Relaxed point defects in ScY3O6 (Ia-3)

Each is one defect in a periodic cell, named by the atoms that it adds and removes. Nearby atoms may have rearranged, and its site needn't be the most stable one. Unless it was free, the lattice is the bulk crystal's, which may come from another functional.

One O vacancy (O47Sc8Y24, charge +1, atomic moments summing to 0.5 μB), loosely relaxed in r2SCAN:
79
Lattice="0 0 -10.4211 0 10.4211 0 10.4211 0 0" pbc="T T T"
Sc 0.008 5.225 -10.409
Y 2.612 8.172 -10.413
Sc 5.216 10.42 -10.416
O 3.783 1.329 -9.461
O 6.635 3.875 -9.465
O 1.416 6.543 -9.455
O 9.012 9.092 -9.481
O 9.462 1.409 -9.092
O 0.961 3.786 -9.084
O 6.17 6.623 -9.092
O 4.236 9.012 -9.083
O 6.535 0.959 -9.018
O 3.881 4.253 -9.006
O 9.091 6.168 -9.008
O 1.325 9.47 -8.995
Y 5.213 2.615 -8.201
Y 10.414 7.797 -8.205
Y 2.967 0.003 -7.811
Y 2.24 5.211 -7.815
Y 7.45 5.208 -7.818
Y 8.155 10.408 -7.85
Y 5.204 7.809 -7.457
Y 0.003 2.599 -7.435
O 4.258 1.426 -6.552
O 9.094 4.233 -6.621
O 3.868 6.183 -6.619
O 9.438 8.975 -6.56
O 6.534 9.457 -6.625
O 1.328 0.965 -6.519
O 6.171 3.79 -6.546
O 0.959 6.638 -6.54
O 8.991 1.294 -6.189
O 1.428 3.879 -6.17
O 6.619 6.534 -6.179
O 3.79 9.097 -6.175
Y 2.691 2.283 -5.254
Sc 10.337 10.302 -5.317
Y 7.81 2.96 -5.212
Sc 0.009 5.216 -5.216
Sc 5.216 5.22 -5.213
Y 2.608 7.466 -5.205
Y 7.779 8.155 -5.209
Sc 5.222 10.405 -5.221
O 6.609 1.325 -4.25
O 3.818 3.899 -4.257
O 9.006 6.533 -4.249
O 1.4 9.172 -4.244
O 9.492 3.752 -3.877
O 4.246 6.638 -3.878
O 6.163 9.005 -3.88
O 3.84 0.993 -3.802
O 6.556 4.243 -3.8
O 1.331 6.199 -3.794
O 9.076 9.454 -3.824
Y 5.216 2.616 -2.963
Y 0 7.824 -2.965
Y 7.446 0.006 -2.609
Y 2.971 5.221 -2.607
Y 8.185 5.21 -2.614
Y 2.29 10.402 -2.571
Y 10.411 2.656 -2.191
Y 5.215 7.805 -2.232
O 9.101 0.975 -1.431
O 1.325 4.272 -1.399
O 6.549 6.168 -1.426
O 3.876 9.458 -1.419
O 6.167 1.412 -1.331
O 4.245 3.802 -1.333
O 9.458 6.63 -1.336
O 0.977 9.005 -1.324
O 1.431 1.346 -1.033
O 9.022 3.87 -0.966
O 3.797 6.543 -0.96
O 6.627 9.091 -0.965
Y 7.81 2.234 -0.005
Y 2.613 2.979 -0.001
Sc 5.213 5.212 -0.002
Y 7.81 7.442 -0.002
Sc 10.411 10.41 -0.001

One Y vacancy (O48Sc8Y23, charge -3), loosely relaxed in r2SCAN:
79
Lattice="0 0 -10.4211 0 10.4211 0 10.4211 0 0" pbc="T T T"
Y 2.613 2.953 -10.417
Sc 0.009 5.224 -10.409
Sc 5.184 5.21 -10.394
Y 7.785 7.442 -10.405
Sc 0.04 10.397 -10.382
Sc 5.187 10.417 -10.384
Y 2.64 8.279 -10.331
O 3.967 1.443 -9.74
O 6.607 3.862 -9.453
O 1.431 6.543 -9.459
O 8.948 9.075 -9.451
O 4.419 8.915 -9.217
O 9.456 1.422 -9.092
O 0.942 3.803 -9.091
O 6.167 6.598 -9.074
O 1.219 9.414 -9.088
O 6.581 0.947 -9
O 3.855 4.241 -8.985
O 9.093 6.163 -9.007
Y 5.154 2.491 -8.198
Y 0.016 7.853 -8.191
Y 2.223 5.211 -7.816
Y 7.414 5.213 -7.815
Y 8.194 10.419 -7.816
Y 0.018 2.569 -7.439
Y 5.155 7.931 -7.434
O 6.168 3.824 -6.559
O 9.092 4.257 -6.625
O 3.855 6.18 -6.645
O 6.581 9.474 -6.631
O 1.22 1.008 -6.544
O 0.942 6.62 -6.541
O 9.458 9.001 -6.538
O 4.419 1.507 -6.414
O 8.948 1.346 -6.18
O 1.431 3.88 -6.172
O 6.606 6.561 -6.177
O 3.967 8.979 -5.893
Y 2.639 2.143 -5.302
Sc 0.039 0.029 -5.25
Sc 5.187 0.006 -5.247
Y 7.785 2.982 -5.226
Sc 0.009 5.199 -5.223
Sc 5.183 5.211 -5.238
Y 2.612 7.469 -5.214
Y 7.809 8.188 -5.208
O 3.776 3.875 -4.263
O 9 6.531 -4.25
O 6.662 1.358 -4.207
O 1.409 9.086 -4.244
O 9.443 3.789 -3.877
O 4.245 6.603 -3.868
O 6.228 8.982 -3.852
O 3.871 0.973 -3.758
O 0.964 1.415 -3.847
O 6.53 4.27 -3.803
O 1.322 6.165 -3.792
O 9.095 9.441 -3.785
Y 5.202 2.596 -2.976
Y 0.002 7.828 -2.975
Y 2.232 0.001 -2.605
Y 7.464 0.001 -2.605
Y 2.974 5.211 -2.606
Y 8.177 5.211 -2.605
Y 0.001 2.595 -2.235
Y 5.201 7.827 -2.236
O 3.872 9.451 -1.452
O 9.095 0.982 -1.425
O 6.228 1.442 -1.36
O 1.322 4.255 -1.42
O 6.529 6.153 -1.408
O 0.964 9.009 -1.362
O 4.244 3.818 -1.344
O 9.443 6.633 -1.332
O 1.407 1.336 -0.963
O 9 3.891 -0.96
O 6.664 9.063 -1.007
O 3.775 6.547 -0.95
Y 7.808 2.233 -0.003

One Y vacancy (O48Sc8Y23, charge -2, atomic moments summing to 0.8 μB), loosely relaxed in r2SCAN:
79
Lattice="0 0 -10.4211 0 10.4211 0 10.4211 0 0" pbc="T T T"
Y 2.592 2.96 -10.417
Sc 0.001 5.223 -10.411
Sc 5.18 5.211 -10.402
Y 7.793 7.442 -10.412
Y 2.61 8.264 -10.354
Sc 0.032 10.408 -10.39
O 3.963 1.413 -9.731
O 6.606 3.871 -9.455
O 1.425 6.542 -9.458
O 8.956 9.078 -9.457
O 4.415 8.932 -9.201
O 9.459 1.421 -9.095
O 0.939 3.806 -9.092
O 6.149 6.623 -9.074
O 1.232 9.417 -9.089
O 6.58 0.95 -9.009
O 3.855 4.228 -8.988
O 9.083 6.168 -9.002
Y 5.171 2.51 -8.211
Y 0.012 7.848 -8.188
Y 8.197 0 -7.816
Y 2.224 5.209 -7.815
Y 7.417 5.214 -7.814
Y 0.015 2.569 -7.44
Y 5.172 7.908 -7.407
O 6.155 3.809 -6.559
O 9.084 4.255 -6.63
O 3.854 6.192 -6.642
O 6.581 9.472 -6.624
O 1.23 1.002 -6.55
O 0.94 6.616 -6.54
O 9.459 9.002 -6.539
O 4.424 1.49 -6.426
O 8.951 1.344 -6.18
O 1.426 3.878 -6.172
O 6.606 6.555 -6.174
O 3.967 9.006 -5.896
Y 2.617 2.15 -5.286
Sc 0.036 0.024 -5.249
Sc 5.225 0.006 -5.215
Y 7.792 2.981 -5.223
Sc 0.002 5.196 -5.221
Sc 5.181 5.207 -5.229
Y 2.592 7.461 -5.212
Y 7.823 8.183 -5.206
O 3.773 3.87 -4.265
O 6.663 1.357 -4.204
O 9.003 6.528 -4.249
O 1.411 9.086 -4.244
O 0.968 1.417 -3.852
O 9.442 3.788 -3.878
O 4.237 6.608 -3.875
O 6.226 8.982 -3.855
O 3.879 0.976 -3.765
O 6.526 4.271 -3.805
O 1.322 6.165 -3.794
O 9.098 9.442 -3.787
Y 5.205 2.603 -2.973
Y -0.001 7.824 -2.974
Y 2.237 0.002 -2.607
Y 7.475 0.001 -2.606
Y 2.97 5.209 -2.606
Y 8.175 5.211 -2.606
Y 10.42 2.599 -2.24
Y 5.203 7.819 -2.241
O 9.097 0.98 -1.423
O 6.226 1.442 -1.356
O 1.322 4.255 -1.417
O 6.525 6.153 -1.405
O 0.965 9.009 -1.36
O 3.877 9.447 -1.443
O 4.237 3.811 -1.335
O 9.443 6.634 -1.333
O 1.409 1.335 -0.966
O 9.002 3.893 -0.963
O 6.659 9.066 -1.003
O 3.773 6.551 -0.948
Sc 5.223 0.01 -0.002
Y 7.821 2.242 -0.002

One interstitial O atom (O49Sc8Y24, charge -1, atomic moments summing to 0.9 μB), loosely relaxed in r2SCAN:
81
Lattice="0 0 -10.4211 0 10.4211 0 10.4211 0 0" pbc="T T T"
Y 7.835 2.231 -10.406
Y 2.595 2.958 -10.411
Sc 5.195 5.166 -10.418
Y 7.755 7.443 -10.358
Y 2.616 8.172 -10.402
Sc 5.214 10.42 -10.414
O 9.109 9.095 -9.638
O 3.803 1.322 -9.451
O 1.392 6.545 -9.46
O 6.648 3.864 -9.436
O 9.477 1.387 -9.095
O 0.945 3.791 -9.1
O 9.083 6.074 -9.075
O 5.971 6.513 -9.129
O 4.276 9.012 -9.076
O 6.566 0.925 -9.004
O 3.863 4.2 -8.991
O 1.353 9.448 -8.992
Y 5.238 2.598 -8.175
Y 10.356 7.801 -8.183
Y 8.218 10.308 -7.871
Y 2.228 5.215 -7.83
Y 7.413 5.32 -7.76
O 7.813 7.819 -7.816
Y 2.981 10.414 -7.8
Y 10.392 2.61 -7.456
Y 5.275 7.828 -7.448
O 1.347 1.008 -6.639
O 9.064 4.282 -6.626
O 3.857 6.18 -6.639
O 0.934 6.618 -6.555
O 6.547 9.556 -6.554
O 4.265 1.417 -6.53
O 6.154 3.82 -6.536
O 9.66 9.115 -6.501
O 8.983 1.343 -6.194
O 1.406 3.886 -6.179
O 3.817 9.084 -6.17
O 6.522 6.534 -5.993
Y 7.876 8.186 -5.272
Sc 0.015 0.042 -5.212
Y 2.615 2.25 -5.219
Y 7.796 2.977 -5.224
Sc 5.168 5.214 -5.193
Sc 10.417 5.21 -5.216
Y 2.594 7.456 -5.229
Sc 5.222 10.418 -5.179
O 9.016 6.552 -4.267
O 6.637 1.33 -4.223
O 3.773 3.871 -4.227
O 1.44 9.102 -4.233
O 1.001 1.453 -3.87
O 9.447 3.795 -3.891
O 4.202 6.633 -3.869
O 6.201 8.985 -3.868
O 3.893 0.962 -3.789
O 6.529 4.235 -3.775
O 1.318 6.174 -3.801
O 9.099 9.464 -3.798
Y 5.214 2.599 -2.959
Y 0.003 7.829 -2.966
Y 2.259 0 -2.607
Y 2.95 5.207 -2.602
Y 8.173 5.227 -2.612
Y 7.458 10.403 -2.597
Y 10.418 2.609 -2.25
Y 5.207 7.8 -2.243
O 9.102 0.974 -1.434
O 1.317 4.247 -1.42
O 6.532 6.165 -1.411
O 3.891 9.455 -1.408
O 6.183 1.413 -1.318
O 4.209 3.756 -1.339
O 9.429 6.644 -1.341
O 1.008 8.996 -1.34
O 1.437 1.337 -0.982
O 8.993 3.878 -0.986
O 3.77 6.527 -0.976
O 6.615 9.077 -0.943
Sc 10.407 5.211 -0.029
Sc 0.041 10.415 -0.016

One interstitial Y atom (O48Sc8Y25, charge +2, atomic moments summing to 0.8 μB), loosely relaxed in r2SCAN:
81
Lattice="0 0 -10.4211 0 10.4211 0 10.4211 0 0" pbc="T T T"
Y 2.649 8.15 -10.392
O 6.624 3.887 -9.458
O 1.422 6.482 -9.443
O 8.934 9.047 -9.39
Y 1.117 1.118 -9.309
O 3.523 1.383 -9.348
O 6.193 6.634 -9.089
O 4.305 8.997 -9.065
O 6.482 0.984 -9.004
O 9.396 1.526 -9.003
O 1.077 3.523 -9.044
O 3.926 4.327 -9.042
O 9.102 6.126 -9.012
O 1.425 9.397 -8.9
Y 5.179 2.624 -8.175
Y 10.419 7.775 -8.147
Y 8.15 0.034 -7.779
Y 2.251 5.179 -7.802
Y 7.428 5.215 -7.814
Y 3.186 10.284 -7.625
Y 5.26 7.77 -7.425
Y 10.284 2.802 -7.241
O 1.383 1.079 -6.904
O 3.878 6.152 -6.638
O 6.557 9.46 -6.612
O 4.327 1.384 -6.501
O 6.151 3.789 -6.548
O 9.021 4.379 -6.526
O 0.968 6.623 -6.54
O 9.465 9.033 -6.547
O 6.637 6.535 -6.16
O 8.997 1.362 -6.123
O 1.384 3.926 -6.1
O 3.901 9.022 -6.048
Y 2.624 2.252 -5.248
Y 7.77 3.002 -5.167
Sc 5.21 5.211 -5.216
Sc 10.415 5.27 -5.153
Y 2.612 7.428 -5.212
Y 7.824 8.18 -5.215
Sc 5.274 10.416 -5.157
Sc 10.381 10.405 -5.19
O 3.788 3.879 -4.276
O 1.415 9.102 -4.299
O 6.634 1.338 -4.233
O 8.999 6.565 -4.216
O 0.984 1.424 -3.944
O 9.459 3.815 -3.87
O 4.266 6.637 -3.892
O 6.211 8.999 -3.862
O 3.886 0.968 -3.804
O 6.535 4.266 -3.79
O 1.338 6.193 -3.793
O 9.111 9.504 -3.823
Y 5.214 2.612 -2.999
Y 0.005 7.808 -3.008
Y 3.001 5.26 -2.657
Y 2.279 10.419 -2.651
Y 7.418 0.005 -2.619
Y 8.18 5.212 -2.603
Y 0.034 2.65 -2.276
Y 5.212 7.824 -2.247
O 9.046 1.037 -1.493
O 4.378 3.901 -1.405
O 1.362 4.305 -1.429
O 6.565 6.211 -1.428
O 1.037 8.934 -1.379
O 3.879 9.465 -1.395
O 6.125 1.415 -1.325
O 9.503 6.604 -1.315
O 1.526 1.425 -1.031
O 9.029 3.879 -0.963
O 3.814 6.556 -0.967
O 6.604 9.112 -0.923
Sc 9.925 9.926 -0.501
Y 2.801 3.186 -0.142
Y 7.774 2.279 -0.008
Sc 10.403 5.236 -0.045
Sc 5.27 5.273 -0.011
Y 7.808 7.419 0
Sc 5.237 10.382 -0.022

One interstitial Sc atom (O48Sc9Y24, charge +2, atomic moments summing to 0.8 μB), loosely relaxed in r2SCAN:
81
Lattice="0 0 -10.4211 0 10.4211 0 10.4211 0 0" pbc="T T T"
Y 2.638 8.171 -10.41
O 6.63 3.881 -9.46
O 1.425 6.501 -9.442
O 8.938 9.042 -9.392
O 3.486 1.384 -9.332
Sc 1.184 1.186 -9.24
O 9.528 1.416 -9.078
O 3.921 4.32 -9.052
O 6.196 6.64 -9.096
O 4.281 9.001 -9.07
O 6.503 0.985 -9
O 1.099 3.477 -9.038
O 9.11 6.136 -9.011
O 1.348 9.528 -9.01
Y 5.18 2.621 -8.178
Y 0.002 7.792 -8.164
Y 8.171 0.015 -7.788
Y 2.249 5.179 -7.806
Y 7.427 5.218 -7.82
Y 3.157 10.293 -7.641
Y 5.25 7.773 -7.432
Y 10.293 2.787 -7.27
O 1.389 1.101 -6.949
O 6.148 3.787 -6.555
O 3.871 6.148 -6.641
O 6.563 9.452 -6.622
O 4.32 1.375 -6.507
O 9.022 4.368 -6.537
O 0.966 6.629 -6.547
O 9.477 9.025 -6.541
O 6.629 6.534 -6.165
O 9.002 1.357 -6.146
O 1.374 3.921 -6.106
O 3.889 9.023 -6.06
Y 2.621 2.249 -5.247
Y 7.772 2.995 -5.176
Sc 5.206 5.207 -5.22
Sc 10.41 5.266 -5.157
Y 2.606 7.428 -5.21
Y 7.82 8.173 -5.214
Sc 5.27 10.411 -5.161
Sc 10.37 10.396 -5.178
O 3.786 3.872 -4.28
O 1.415 9.111 -4.29
O 6.639 1.332 -4.231
O 8.995 6.562 -4.214
O 0.984 1.427 -3.925
O 9.451 3.804 -3.863
O 4.261 6.629 -3.893
O 6.212 8.996 -3.865
O 3.88 0.966 -3.798
O 6.533 4.261 -3.798
O 1.331 6.196 -3.788
O 9.108 9.502 -3.825
Y 5.217 2.606 -3
Y -0.001 7.82 -2.991
Y 2.994 5.251 -2.654
Y 2.261 0.003 -2.635
Y 7.435 -0.001 -2.606
Y 8.173 5.213 -2.607
Y 0.016 2.639 -2.255
Y 5.212 7.821 -2.253
O 9.041 1.034 -1.488
O 4.367 3.89 -1.404
O 1.357 4.281 -1.424
O 6.561 6.213 -1.432
O 1.034 8.938 -1.385
O 3.883 9.478 -1.402
O 6.135 1.417 -1.316
O 9.501 6.601 -1.318
O 9.023 3.884 -0.951
O 3.804 6.563 -0.975
O 1.416 1.349 -0.897
O 6.599 9.11 -0.924
Sc 10.098 10.098 -0.329
Y 2.787 3.155 -0.133
Sc 10.394 5.247 -0.057
Y 7.791 2.261 -0.003
Sc 5.266 5.27 -0.016
Y 7.819 7.437 -0.007
Sc 5.245 10.373 -0.029

O in place of one Y atom (O49Sc8Y23, charge +1, atomic moments summing to 1.7 μB), loosely relaxed in r2SCAN:
80
Lattice="0 0 -10.4211 0 10.4211 0 10.4211 0 0" pbc="T T T"
Sc 5.193 5.208 -10.398
Y 7.801 7.457 -10.41
Y 2.694 8.214 -10.391
O 3.912 1.348 -9.704
O 6.594 3.875 -9.458
O 9.11 9.087 -9.455
O 1.424 6.642 -9.409
O 4.372 8.993 -9.176
O 9.464 1.449 -9.131
O 0.943 3.852 -9.125
O 6.136 6.654 -9.074
O 6.598 0.947 -9.019
O 3.856 4.199 -8.995
O 9.068 6.162 -8.986
O 1.361 9.696 -8.727
Y 5.178 2.502 -8.198
Y 10.366 7.719 -8.119
Y 8.234 0.001 -7.818
Y 2.261 5.21 -7.817
Y 7.38 5.214 -7.817
O 2.15 10.382 -7.782
Y 10.361 2.705 -7.521
Y 5.177 7.917 -7.417
O 1.353 0.735 -6.918
O 6.146 3.779 -6.562
O 9.07 4.266 -6.65
O 3.859 6.211 -6.641
O 6.6 9.476 -6.623
O 4.368 1.437 -6.459
O 0.943 6.569 -6.513
O 9.47 8.977 -6.511
O 9.109 1.337 -6.183
O 1.422 3.779 -6.232
O 6.596 6.552 -6.174
O 3.918 9.052 -5.918
Y 2.699 2.207 -5.255
Sc 5.252 0.019 -5.212
Y 7.803 2.968 -5.229
Sc 5.196 5.21 -5.235
Sc 10.413 5.202 -5.187
Y 2.589 7.436 -5.195
Y 7.8 8.148 -5.201
Sc 10.35 10.325 -5.119
O 3.771 3.86 -4.272
O 6.672 1.347 -4.228
O 9.028 6.537 -4.232
O 1.397 9.071 -4.208
O 0.984 1.395 -3.993
O 9.443 3.794 -3.903
O 4.243 6.605 -3.881
O 6.221 8.99 -3.867
O 3.897 0.991 -3.756
O 6.534 4.265 -3.822
O 1.325 6.157 -3.779
O 9.11 9.441 -3.767
Y 5.223 2.618 -2.965
Y 0.014 7.79 -2.915
Y 2.276 0.003 -2.609
Y 7.446 0.002 -2.613
Y 2.987 5.207 -2.609
Y 8.16 5.213 -2.61
Y 0.016 2.633 -2.305
Y 5.227 7.803 -2.255
O 3.899 9.431 -1.459
O 9.107 0.983 -1.449
O 6.218 1.433 -1.351
O 1.324 4.264 -1.432
O 6.534 6.156 -1.391
O 4.24 3.808 -1.329
O 9.442 6.629 -1.313
O 0.984 9.026 -1.221
O 1.396 1.351 -1.005
O 9.028 3.887 -0.987
O 6.674 9.078 -0.99
O 3.769 6.561 -0.945
Sc 10.348 0.101 -0.097
Y 7.796 2.281 -0.016
Y 2.585 2.981 -0.02
Sc 10.411 5.219 -0.029
Sc 5.266 10.408 -0.02

O in place of one Y atom (O49Sc8Y23, charge -1), loosely relaxed in r2SCAN:
80
Lattice="0 0 -10.4211 0 10.4211 0 10.4211 0 0" pbc="T T T"
Sc 5.194 5.214 -10.395
Y 7.788 7.453 -10.408
Y 2.693 8.237 -10.362
Sc 5.193 10.417 -10.387
O 3.969 1.445 -9.776
O 6.594 3.867 -9.469
O 9.053 9.083 -9.466
O 1.423 6.618 -9.424
O 4.375 8.934 -9.206
O 9.447 1.451 -9.128
O 0.936 3.83 -9.126
O 6.163 6.616 -9.08
O 6.592 0.939 -9.007
O 3.851 4.236 -9.003
O 9.084 6.16 -8.997
O 1.233 9.661 -8.803
Y 5.146 2.48 -8.21
Y 10.387 7.76 -8.138
Y 2.242 5.205 -7.825
Y 7.387 5.207 -7.825
Y 8.22 10.416 -7.825
O 2.059 10.289 -7.735
Y 10.386 2.655 -7.514
Y 5.15 7.933 -7.433
O 1.243 0.729 -6.852
O 9.085 4.251 -6.657
O 6.162 3.799 -6.569
O 3.852 6.173 -6.646
O 6.598 9.475 -6.642
O 0.937 6.577 -6.526
O 9.45 8.965 -6.521
O 4.377 1.476 -6.44
O 9.062 1.333 -6.184
O 1.425 3.786 -6.229
O 6.597 6.546 -6.179
O 3.989 8.96 -5.854
Y 2.697 2.172 -5.288
Sc 5.193 5.2 -5.252
Sc 5.201 10.416 -5.253
Y 7.789 2.963 -5.244
Sc 10.419 5.196 -5.204
Y 2.626 7.452 -5.205
Y 7.781 8.153 -5.207
Sc 10.369 10.333 -5.158
O 3.762 3.846 -4.283
O 6.672 1.347 -4.227
O 9.02 6.53 -4.242
O 1.392 9.064 -4.213
O 0.955 1.39 -3.985
O 9.438 3.792 -3.906
O 4.253 6.581 -3.871
O 6.241 8.979 -3.852
O 3.87 0.981 -3.756
O 6.534 4.255 -3.822
O 1.319 6.151 -3.789
O 9.111 9.434 -3.781
Y 5.215 2.597 -2.976
Y 0.012 7.79 -2.931
Y 2.986 5.206 -2.616
Y 8.157 5.209 -2.615
Y 2.248 10.419 -2.613
Y 7.442 10.416 -2.611
Y 0.012 2.626 -2.297
Y 5.214 7.818 -2.254
O 3.866 9.433 -1.469
O 9.11 0.981 -1.445
O 6.237 1.439 -1.375
O 4.255 3.832 -1.357
O 1.318 4.263 -1.444
O 6.532 6.159 -1.408
O 9.438 6.622 -1.324
O 0.955 9.026 -1.241
O 1.389 1.353 -1.014
O 9.015 3.882 -0.99
O 3.76 6.567 -0.95
O 6.665 9.069 -0.997
Sc 10.366 0.088 -0.072
Y 7.776 2.262 -0.02
Y 2.627 2.965 -0.028
Sc 10.418 5.217 -0.022

O in place of one Y atom (O49Sc8Y23, charge -3), loosely relaxed in r2SCAN:
80
Lattice="0 0 -10.4211 0 10.4211 0 10.4211 0 0" pbc="T T T"
Sc 5.228 0.027 -10.419
Sc 5.188 5.229 -10.393
Sc 10.414 5.239 -10.416
Y 7.779 7.463 -10.405
Y 2.716 8.263 -10.267
O 3.97 1.452 -9.762
O 6.6 3.873 -9.454
O 1.385 6.528 -9.538
O 8.999 9.091 -9.471
O 4.594 8.918 -9.3
O 9.458 1.434 -9.111
O 0.931 3.806 -9.104
O 6.165 6.597 -9.072
O 6.593 0.974 -9.006
O 3.843 4.25 -8.988
O 9.079 6.165 -9.005
O 1.278 9.556 -9.028
Y 5.143 2.499 -8.203
Y 0.03 7.834 -8.165
O 2.072 8.792 -8.026
Y 8.2 0.005 -7.827
Y 2.201 5.223 -7.833
Y 7.403 5.226 -7.811
Y 0.01 2.582 -7.444
Y 5.133 7.963 -7.435
O 3.829 6.201 -6.664
O 6.147 3.841 -6.565
O 9.081 4.26 -6.626
O 6.586 9.493 -6.638
O 1.209 1.028 -6.542
O 0.876 6.558 -6.533
O 9.458 9.007 -6.547
O 4.414 1.512 -6.417
O 8.937 1.354 -6.193
O 1.43 3.877 -6.184
O 6.591 6.586 -6.184
O 4.017 8.974 -5.822
Sc 0.045 0.032 -5.253
Y 2.637 2.152 -5.301
Y 2.573 7.5 -5.261
Sc 5.204 0.026 -5.24
Y 7.769 2.996 -5.238
Sc 0 5.198 -5.223
Sc 5.162 5.235 -5.245
Y 7.812 8.197 -5.213
O 3.764 3.896 -4.268
O 6.661 1.379 -4.211
O 8.996 6.544 -4.243
O 1.404 9.101 -4.227
O 9.419 3.786 -3.881
O 4.225 6.631 -3.878
O 6.249 8.997 -3.851
O 0.964 1.421 -3.845
O 6.514 4.298 -3.817
O 1.317 6.19 -3.795
O 9.107 9.453 -3.786
O 3.87 0.992 -3.745
Y 5.198 2.623 -2.984
Y 0.002 7.835 -2.955
Y 2.237 0.004 -2.592
Y 7.474 0.017 -2.63
Y 2.968 5.239 -2.615
Y 8.161 5.225 -2.612
Y 0.004 2.625 -2.255
Y 5.206 7.846 -2.248
O 9.121 0.963 -1.406
O 6.262 1.48 -1.383
O 4.242 3.842 -1.351
O 1.319 4.256 -1.444
O 6.52 6.167 -1.405
O 3.875 9.457 -1.45
O 9.421 6.645 -1.334
O 0.965 9.021 -1.303
O 1.39 1.349 -0.962
O 8.985 3.89 -0.987
O 6.698 9.087 -1.042
O 3.778 6.572 -0.939
Sc 10.395 0.042 -0.043
Y 7.802 2.267 0
Y 2.614 2.971 -0.005

O in place of one Y atom (O49Sc8Y23, charge -5), loosely relaxed in r2SCAN:
80
Lattice="0 0 -10.4211 0 10.4211 0 10.4211 0 0" pbc="T T T"
Sc 5.173 5.256 -10.396
Y 7.759 7.486 -10.383
Y 2.737 8.319 -10.096
O 3.969 1.515 -9.75
O 1.253 6.576 -9.73
O 8.967 9.107 -9.47
O 6.605 3.902 -9.449
O 4.691 9.046 -9.262
O 9.443 1.476 -9.113
O 0.932 3.865 -9.102
O 6.125 6.606 -9.059
O 1.2 9.591 -9.149
O 6.593 1.044 -8.999
O 3.84 4.301 -9.005
O 9.044 6.205 -8.992
Y 5.14 2.553 -8.188
Y 0.139 7.918 -8.219
Y 2.245 5.407 -7.889
O 2.777 7.608 -7.938
Y 8.184 0.02 -7.843
Y 7.393 5.251 -7.789
Y 0.033 2.611 -7.459
Y 4.969 7.903 -7.461
O 6.565 9.512 -6.651
O 1.229 1.039 -6.554
O 9.067 4.239 -6.639
O 9.467 9.034 -6.577
O 6.191 3.814 -6.541
O 0.734 6.567 -6.527
O 4.399 1.526 -6.422
O 3.851 5.882 -6.432
O 8.953 1.356 -6.194
O 1.42 3.905 -6.184
O 6.564 6.58 -6.163
O 4.029 8.953 -5.729
Y 2.56 7.454 -5.355
Sc 0.045 0.038 -5.275
Sc 5.209 0.021 -5.254
Y 2.634 2.193 -5.301
Y 7.788 8.207 -5.253
Y 7.781 2.978 -5.226
Sc 5.18 5.223 -5.159
Sc 10.417 5.188 -5.248
O 8.958 6.55 -4.254
O 1.398 9.083 -4.287
O 6.651 1.368 -4.212
O 3.744 3.874 -4.174
O 0.958 1.42 -3.864
O 9.414 3.791 -3.883
O 3.862 0.99 -3.756
O 6.535 4.228 -3.751
O 1.313 6.187 -3.82
O 4.234 6.64 -3.822
O 6.259 8.994 -3.848
O 9.1 9.466 -3.823
Y 5.179 2.609 -2.959
Y 10.412 7.836 -2.993
Y 7.487 0.025 -2.635
Y 8.149 5.245 -2.616
Y 2.956 5.276 -2.584
Y 2.227 10.407 -2.609
Y 0.001 2.629 -2.267
Y 5.178 7.885 -2.224
O 9.085 1.04 -1.467
O 1.301 4.268 -1.452
O 6.257 1.49 -1.377
O 6.507 6.195 -1.406
O 9.367 6.681 -1.356
O 0.916 9.047 -1.396
O 3.872 9.509 -1.416
O 4.233 3.859 -1.335
O 1.418 1.378 -1.005
O 8.962 3.913 -1.009
O 6.702 9.115 -1.046
O 3.787 6.601 -0.9
Sc 0.024 0.006 -0.036
Sc 5.23 0.095 -0.008
Y 7.817 2.29 -0.01
Y 2.587 3.005 0
Sc 10.367 5.27 -0.003

O in place of one Y atom (O49Sc8Y23, charge +2, atomic moments summing to 2.5 μB), loosely relaxed in r2SCAN:
80
Lattice="0 0 -10.4211 0 10.4211 0 10.4211 0 0" pbc="T T T"
Y 7.797 7.471 -10.41
Y 2.664 8.198 -10.417
O 3.887 1.313 -9.666
O 6.595 3.898 -9.482
O 9.119 9.089 -9.451
O 1.416 6.647 -9.408
O 4.409 9 -9.167
O 9.471 1.445 -9.135
O 0.944 3.859 -9.129
O 6.09 6.701 -9.068
O 6.606 0.96 -9.039
O 3.855 4.21 -9.014
O 9.038 6.159 -8.982
O 1.389 9.691 -8.726
Y 5.194 2.535 -8.289
Y 10.35 7.7 -8.117
Y 8.233 0.005 -7.819
Y 2.266 5.211 -7.818
Y 7.361 5.211 -7.819
O 2.156 10.321 -7.752
Y 10.343 2.724 -7.535
Y 5.191 7.892 -7.344
O 1.4 0.749 -6.953
O 9.04 4.268 -6.657
O 6.09 3.725 -6.567
O 3.857 6.21 -6.624
O 6.612 9.465 -6.599
O 4.423 1.432 -6.459
O 0.942 6.563 -6.513
O 9.488 8.987 -6.511
O 9.128 1.337 -6.185
O 1.415 3.765 -6.238
O 6.599 6.529 -6.155
O 3.902 9.095 -5.941
Y 2.666 2.227 -5.218
Y 7.799 2.953 -5.233
Sc 5.177 5.204 -5.213
Sc 10.409 5.207 -5.184
Y 2.587 7.454 -5.195
Y 7.83 8.135 -5.194
Sc 10.345 10.324 -5.105
Sc 5.286 10.366 -5.143
O 3.757 3.853 -4.268
O 6.668 1.327 -4.23
O 9.035 6.531 -4.229
O 1.394 9.078 -4.201
O 0.989 1.402 -3.993
O 9.434 3.79 -3.912
O 4.244 6.605 -3.88
O 6.243 8.969 -3.853
O 3.901 0.99 -3.77
O 6.533 4.258 -3.828
O 1.326 6.159 -3.786
O 9.115 9.437 -3.763
Y 5.224 2.622 -2.967
Y 0.016 7.783 -2.911
Y 2.28 0.003 -2.605
Y 7.464 -0.001 -2.605
Y 2.974 5.209 -2.609
Y 8.155 5.216 -2.61
Y 0.018 2.643 -2.306
Y 5.228 7.801 -2.25
O 9.112 0.99 -1.455
O 6.234 1.453 -1.362
O 1.326 4.264 -1.428
O 6.531 6.164 -1.388
O 3.901 9.429 -1.445
O 4.242 3.815 -1.333
O 9.435 6.634 -1.307
O 0.987 9.021 -1.22
O 1.389 1.346 -1.014
O 9.03 3.894 -0.994
O 3.755 6.57 -0.952
O 6.663 9.097 -0.981
Sc 5.281 0.054 -0.067
Sc 10.34 0.105 -0.109
Y 7.821 2.293 -0.023
Y 2.586 2.961 -0.02
Sc 5.175 5.221 -0.001
Sc 10.408 5.216 -0.034
